Relaxed structures from a DFT study of the reaction O-H* + Ti(OiPr)4 → O-Ti(OiPr)3* + iPrOH (first ligand exchange) on hydroxylated monoclinic ZrO2(001), with 7.5 bridging OH per nm²

They can include metastable forms and reference structures, such as a clean host or a free molecule. Learned potentials proposed many of the starting structures, and made any amorphous part.

A slab (C9H36O75TiZr32), relaxed in r2SCAN+rVV10 with the first 36 atoms held:
153
Lattice="10.2553 0 0 0 10.4642 0 0 0 30" pbc="T T F"
H 3.344 1.965 6.001
H 8.471 1.965 6.001
H 3.344 7.197 6
H 8.47 7.197 6.002
O 3.894 1.322 6.456
O 9.021 1.323 6.457
O 3.893 6.554 6.456
O 9.021 6.554 6.457
H 0.603 0.282 6.557
H 5.73 0.278 6.562
H 0.602 5.511 6.561
H 5.73 5.51 6.561
O 4.349 3.903 6.783
O 9.478 3.904 6.783
O 4.349 9.136 6.783
O 9.477 9.136 6.783
O 1.222 0.825 7.076
O 6.349 0.824 7.077
O 1.222 6.057 7.077
O 6.349 6.056 7.077
Zr 3.026 5.014 7.702
Zr 8.153 5.014 7.702
Zr 3.026 10.246 7.702
Zr 8.154 10.246 7.702
Zr 5.121 2.435 7.93
Zr 10.249 2.435 7.93
Zr 5.122 7.667 7.93
Zr 10.249 7.667 7.93
O 1.74 3.493 8.247
O 6.868 3.492 8.246
O 1.74 8.725 8.247
O 6.868 8.724 8.246
O 3.649 1.244 9.036
O 8.777 1.244 9.037
O 3.649 6.476 9.036
O 8.777 6.476 9.037
O 4.073 3.925 9.342
O 9.195 3.925 9.342
O 4.07 9.157 9.335
O 9.197 9.155 9.335
O 0.86 1.644 9.846
O 5.988 1.642 9.843
O 0.857 6.876 9.847
O 5.987 6.871 9.852
Zr 2.498 2.801 10.24
Zr 7.618 2.807 10.243
Zr 2.497 8.03 10.235
Zr 7.626 8.032 10.24
Zr 4.757 0.225 10.67
Zr 9.885 0.223 10.672
Zr 4.768 5.451 10.687
Zr 9.886 5.456 10.674
O 1.326 4.3 10.978
O 6.446 4.286 11.009
O 1.313 9.516 10.984
O 6.437 9.514 10.989
O 3.189 1.337 11.623
O 8.31 1.343 11.629
O 3.19 6.57 11.633
O 8.316 6.569 11.633
O 3.665 3.877 11.932
O 8.792 3.885 11.931
O 3.657 9.113 11.912
O 8.783 9.11 11.913
O 0.387 0.91 12.561
O 5.531 0.925 12.56
O 0.403 6.146 12.57
O 5.525 6.149 12.594
Zr 2.088 4.983 12.87
Zr 7.242 5 12.915
Zr 2.088 10.23 12.867
Zr 7.217 10.22 12.869
Zr 4.365 2.419 13.315
Zr 9.458 2.42 13.303
Zr 9.464 7.645 13.31
Zr 4.334 7.663 13.296
O 0.921 3.484 13.618
O 6.028 3.547 13.695
O 0.881 8.782 13.684
O 5.992 8.781 13.679
O 2.785 1.283 14.21
O 7.887 1.295 14.223
O 2.755 6.523 14.231
O 7.906 6.537 14.238
O 3.233 3.969 14.528
O 8.377 3.99 14.545
O 3.204 9.209 14.496
O 8.329 9.215 14.486
O 10.211 1.716 15.29
O 5.094 1.756 15.326
O 5.017 7.023 15.338
O 10.185 7.045 15.302
Zr 1.665 2.782 15.573
Zr 6.878 2.785 15.62
Zr 1.699 8.009 15.582
Zr 6.837 7.993 15.6
Zr 3.808 0.229 15.845
Zr 8.922 0.202 15.844
Zr 3.828 5.446 15.817
Zr 9.002 5.468 15.996
O 0.602 4.416 16.242
O 5.626 4.433 16.392
O 0.525 9.657 16.407
O 5.628 9.652 16.437
O 7.422 6.476 16.747
O 2.497 1.349 16.787
O 7.577 1.27 16.783
H 6.258 5.093 16.768
O 2.379 6.444 16.807
H 1.147 10.252 16.866
H 6.258 10.266 16.865
O 8.088 3.844 17.113
O 2.957 9.082 17.065
O 8.112 9.068 17.055
O 2.942 3.946 17.172
H 8.729 8.446 17.451
H 3.593 8.475 17.454
H 8.643 3.251 17.63
H 3.421 3.262 17.651
Ti 1.322 5.014 18.01
O 9.929 6.031 18.004
H 4.633 6.508 18.178
H 0.225 0.968 18.392
H 8.273 6.954 18.723
H 0.054 8.516 18.75
O 0.77 3.479 18.823
C 9.248 6.651 19.116
H 2.194 2.103 19.318
C 4.603 6.347 19.26
C 0.245 1.244 19.448
O 2.277 5.703 19.402
H 4.89 5.313 19.463
H 2.903 7.641 19.48
C 1.192 2.414 19.648
C 10.025 7.871 19.585
H 5.358 7.008 19.691
H 9.487 1.512 19.758
C 3.225 6.649 19.834
H 8.491 4.775 19.858
H 0.571 0.371 20.017
H 0.683 7.567 20.098
C 9.019 5.653 20.234
H 9.415 8.457 20.276
H 9.968 5.334 20.668
H 8.415 6.115 21.018
C 1.253 2.862 21.1
H 1.873 3.754 21.194
C 3.256 6.652 21.356
H 0.25 3.094 21.465
H 1.672 2.07 21.724
H 3.618 5.689 21.725
H 3.916 7.438 21.728
H 2.255 6.818 21.758

A slab (C9H36O75TiZr32), relaxed in r2SCAN+rVV10 with the first 36 atoms held:
153
Lattice="10.2553 0 0 0 10.4642 0 0 0 30" pbc="T T F"
H 3.344 1.965 6.001
H 8.471 1.965 6.001
H 3.344 7.197 6
H 8.47 7.197 6.002
O 3.894 1.322 6.456
O 9.021 1.323 6.457
O 3.894 6.554 6.456
O 9.021 6.554 6.456
H 0.603 0.282 6.557
H 5.73 0.278 6.562
H 0.602 5.511 6.561
H 5.73 5.51 6.561
O 4.349 3.903 6.783
O 9.478 3.904 6.783
O 4.349 9.136 6.783
O 9.477 9.136 6.783
O 1.222 0.825 7.076
O 6.349 0.824 7.078
O 1.222 6.057 7.077
O 6.349 6.056 7.077
Zr 3.026 5.014 7.702
Zr 8.153 5.014 7.702
Zr 3.026 10.246 7.702
Zr 8.154 10.246 7.702
Zr 5.121 2.435 7.93
Zr 10.249 2.435 7.93
Zr 5.122 7.667 7.93
Zr 10.249 7.667 7.93
O 1.74 3.493 8.247
O 6.868 3.492 8.246
O 1.74 8.725 8.247
O 6.868 8.724 8.246
O 3.649 1.244 9.036
O 8.777 1.244 9.037
O 3.649 6.476 9.036
O 8.777 6.476 9.036
O 4.073 3.925 9.342
O 9.194 3.925 9.342
O 4.07 9.157 9.335
O 9.196 9.155 9.336
O 0.86 1.644 9.847
O 5.989 1.64 9.843
O 0.857 6.876 9.847
O 5.989 6.869 9.851
Zr 2.498 2.8 10.24
Zr 7.618 2.807 10.244
Zr 2.497 8.03 10.235
Zr 7.626 8.032 10.241
Zr 4.757 0.224 10.67
Zr 9.884 0.223 10.673
Zr 4.769 5.45 10.686
Zr 9.886 5.455 10.675
O 1.325 4.299 10.977
O 6.445 4.282 11.013
O 1.312 9.515 10.984
O 6.436 9.512 10.992
O 3.189 1.336 11.621
O 8.31 1.343 11.63
O 3.191 6.569 11.631
O 8.316 6.569 11.634
O 3.665 3.876 11.931
O 8.791 3.885 11.934
O 3.657 9.112 11.912
O 8.782 9.111 11.915
O 0.387 0.91 12.561
O 5.532 0.928 12.56
O 0.403 6.146 12.569
O 5.527 6.151 12.592
Zr 2.087 4.982 12.869
Zr 7.242 5 12.918
Zr 2.087 10.229 12.865
Zr 7.217 10.219 12.873
Zr 4.367 2.42 13.315
Zr 9.456 2.418 13.304
Zr 9.465 7.644 13.31
Zr 4.335 7.661 13.296
O 0.92 3.483 13.618
O 6.025 3.555 13.707
O 0.881 8.781 13.683
O 5.991 8.784 13.684
O 2.79 1.283 14.206
O 7.884 1.295 14.226
O 2.758 6.523 14.226
O 7.905 6.537 14.241
O 3.232 3.969 14.522
O 3.204 9.208 14.493
O 8.33 9.214 14.489
O 8.376 3.99 14.55
O 10.21 1.712 15.288
O 5.091 1.759 15.331
O 5.02 7.019 15.339
O 10.187 7.04 15.298
Zr 1.672 2.768 15.565
Zr 6.875 2.788 15.63
Zr 1.699 8.006 15.583
Zr 6.838 7.993 15.605
Zr 3.815 0.218 15.842
Zr 8.922 0.2 15.848
Zr 3.826 5.443 15.815
Zr 9.001 5.472 15.998
O 0.599 4.396 16.249
O 5.62 4.434 16.418
O 0.527 9.66 16.408
O 5.638 9.656 16.44
O 2.482 1.318 16.777
O 7.573 1.27 16.785
H 6.255 5.096 16.784
O 2.368 6.429 16.793
O 7.425 6.476 16.754
H 1.156 10.275 16.833
H 6.267 10.276 16.861
O 8.092 3.849 17.121
O 2.929 3.918 17.149
O 2.966 9.068 17.059
O 8.122 9.066 17.06
H 8.746 8.446 17.448
H 3.587 8.461 17.472
H 8.678 3.262 17.61
H 3.406 3.257 17.661
Ti 1.309 4.989 18.003
O 9.95 6.061 18
H 4.1 6.365 18.468
H 0.303 0.869 18.592
O 0.669 3.502 18.827
H 8.302 6.977 18.754
H 0.065 8.532 18.845
C 9.275 6.647 19.134
H 9.093 1.643 19.244
H 2.578 1.645 19.277
O 2.416 5.594 19.34
C 10.12 1.349 19.472
C 3.699 6.148 19.479
H 4.71 4.236 19.574
C 10.075 7.831 19.647
H 2.958 8.167 19.713
H 8.5 4.75 19.809
C 0.717 2.546 19.863
C 4.643 5.161 20.148
H 0.755 7.489 20.092
C 2.156 2.147 20.152
H 5.647 5.584 20.216
C 9.032 5.611 20.216
C 3.617 7.467 20.231
H 10.094 0.61 20.276
H 4.608 7.919 20.315
H 2.749 3.029 20.391
H 9.5 8.367 20.406
H 9.976 5.274 20.65
H 0.286 3.014 20.761
H 2.198 1.459 20.999
H 8.428 6.052 21.012
H 4.292 4.923 21.155
H 3.224 7.299 21.236

A slab (C9H36O75TiZr32), relaxed in r2SCAN+rVV10 with the first 36 atoms held:
153
Lattice="10.2553 0 0 0 10.4642 0 0 0 30" pbc="T T F"
H 3.344 1.965 6.001
H 8.471 1.965 6.001
H 3.344 7.197 6
H 8.47 7.197 6.002
O 3.894 1.322 6.456
O 9.021 1.323 6.457
O 3.894 6.554 6.456
O 9.021 6.554 6.456
H 0.603 0.282 6.557
H 5.73 0.278 6.562
H 0.602 5.511 6.561
H 5.73 5.51 6.561
O 4.349 3.903 6.783
O 9.478 3.904 6.783
O 4.349 9.136 6.783
O 9.477 9.136 6.783
O 1.222 0.825 7.076
O 6.349 0.824 7.078
O 1.222 6.057 7.077
O 6.349 6.056 7.077
Zr 3.026 5.014 7.702
Zr 8.153 5.014 7.702
Zr 3.026 10.246 7.702
Zr 8.154 10.246 7.702
Zr 5.121 2.435 7.93
Zr 10.249 2.435 7.93
Zr 5.122 7.667 7.93
Zr 10.249 7.667 7.93
O 1.74 3.493 8.247
O 6.868 3.492 8.246
O 1.74 8.725 8.247
O 6.868 8.724 8.246
O 3.649 1.244 9.036
O 8.777 1.244 9.037
O 3.649 6.476 9.036
O 8.777 6.476 9.036
O 4.065 3.925 9.349
O 9.197 3.924 9.341
O 4.069 9.157 9.336
O 9.197 9.154 9.336
O 0.864 1.636 9.835
O 5.992 1.64 9.839
O 0.865 6.862 9.838
O 5.987 6.869 9.849
Zr 2.49 2.802 10.245
Zr 7.623 2.803 10.243
Zr 2.495 8.032 10.237
Zr 7.626 8.031 10.238
Zr 4.759 0.23 10.669
Zr 9.888 0.223 10.669
Zr 4.76 5.456 10.684
Zr 9.892 5.453 10.678
O 1.312 4.275 11.016
O 6.437 4.281 11
O 1.31 9.509 10.99
O 6.436 9.513 10.988
O 3.187 1.341 11.622
O 8.318 1.338 11.626
O 3.188 6.574 11.635
O 8.321 6.566 11.627
O 8.787 3.882 11.93
O 3.663 9.118 11.914
O 8.781 9.111 11.919
O 3.653 3.884 11.955
O 0.417 0.944 12.538
O 5.528 0.934 12.557
O 0.421 6.172 12.558
O 5.527 6.158 12.577
Zr 2.104 5.004 12.899
Zr 7.217 4.983 12.895
Zr 2.099 10.237 12.872
Zr 7.21 10.217 12.87
Zr 4.333 2.411 13.332
Zr 9.476 2.408 13.304
Zr 9.453 7.634 13.303
Zr 4.356 7.678 13.3
O 0.87 3.586 13.709
O 5.997 3.551 13.696
O 0.863 8.798 13.688
O 6.011 8.784 13.686
O 2.779 1.278 14.211
O 7.89 1.278 14.212
O 2.796 6.55 14.246
O 7.895 6.507 14.218
O 8.347 3.945 14.52
O 3.205 9.217 14.49
O 8.342 9.192 14.506
O 3.222 3.999 14.585
O 5.09 1.727 15.323
O 10.215 1.703 15.26
O 5.088 7.009 15.339
O 10.207 6.988 15.284
Zr 1.682 8.028 15.544
Zr 6.859 2.753 15.598
Zr 6.888 7.987 15.63
Zr 1.583 2.907 15.669
Zr 8.934 0.207 15.841
Zr 3.766 0.25 15.861
Zr 9.021 5.369 15.892
Zr 3.881 5.487 15.87
O 5.618 4.364 16.378
O 5.608 9.628 16.432
O 0.532 9.68 16.389
O 0.379 4.284 16.476
O 2.266 6.403 16.746
O 7.629 1.316 16.79
O 2.47 1.393 16.8
O 7.684 6.566 16.793
H 6.222 10.199 16.926
H 1.139 10.276 16.867
H 6.21 4.84 16.984
O 2.943 9.048 17.045
O 7.976 3.897 17.134
O 8.089 9.138 17.104
O 2.906 3.999 17.206
H 8.614 8.441 17.509
H 3.558 8.452 17.489
H 8.547 3.247 17.556
H 3.448 3.309 17.608
H 0.122 7.835 18.067
O 4.213 6.093 18.336
Ti 2.406 5.583 18.514
H 6.231 6.298 18.529
H 1.49 2.524 18.866
C 0.319 7.736 19.149
H 5.645 3.978 19.187
C 5.373 6.12 19.189
H 1.576 9.483 19.184
O 1.409 6.858 19.297
H 9.096 6.172 19.395
H 10.116 9.808 19.516
H 3.808 2.132 19.627
H 5.151 8.231 19.594
O 2.173 4.254 19.719
H 8.484 7.801 19.7
C 0.683 9.109 19.687
C 9.347 7.143 19.826
C 1.792 2.897 19.854
C 5.557 4.796 19.904
C 5.235 7.292 20.145
C 2.977 2.075 20.332
H 2.692 1.025 20.43
H 10.034 3.414 20.435
H 6.474 4.819 20.497
H 4.714 4.593 20.568
C 0.608 2.807 20.802
H 4.343 7.171 20.768
H 6.106 7.355 20.799
H 0.872 9.051 20.762
H 0.27 1.772 20.89
H 9.541 7.017 20.893
H 3.323 2.438 21.302
H 0.888 3.169 21.794
